Relaxed structures from a DFT study of the gas-phase reaction Si(CH3)3(NHSi(CH3)3) + SiCl(OSiH3)3 → SiCl(CH3)3 + Si(CH3)3(NHSi(OSiH3)3); second reactant: a molecular model of a chloride, surface modeled: silica

They can include metastable forms and fragments. Learned potentials proposed many of the starting structures.

A free molecule (3 C, 19 H, 1 N, 3 O and 5 Si atoms, singlet), relaxed in ωB97X-D3(BJ):
31
pbc="F F F"
C 0.483 1.898 1.421
H 0.946 1.227 2.161
H -0.602 1.708 1.425
H 0.638 2.936 1.756
Si 1.221 1.651 -0.276
C 3.074 1.888 -0.239
H 3.548 1.207 0.486
H 3.331 2.921 0.045
H 3.521 1.696 -1.229
C 0.448 2.853 -1.478
H -0.639 2.687 -1.537
H 0.622 3.897 -1.171
H 0.863 2.724 -2.491
N 0.91 0.001 -0.757
H 1.548 -0.411 -1.422
Si -0.509 -0.87 -0.467
O -0.585 -1.504 1.045
Si 0.557 -2.209 1.993
H 1.21 -1.192 2.856
H 1.593 -2.865 1.152
H -0.107 -3.224 2.845
O -1.818 0.091 -0.587
Si -3.226 0.181 0.257
H -3.831 -1.167 0.408
H -2.987 0.764 1.602
H -4.15 1.06 -0.501
O -0.586 -2.105 -1.529
Si -1.227 -3.616 -1.454
H -2.696 -3.547 -1.247
H -0.933 -4.302 -2.735
H -0.617 -4.378 -0.332
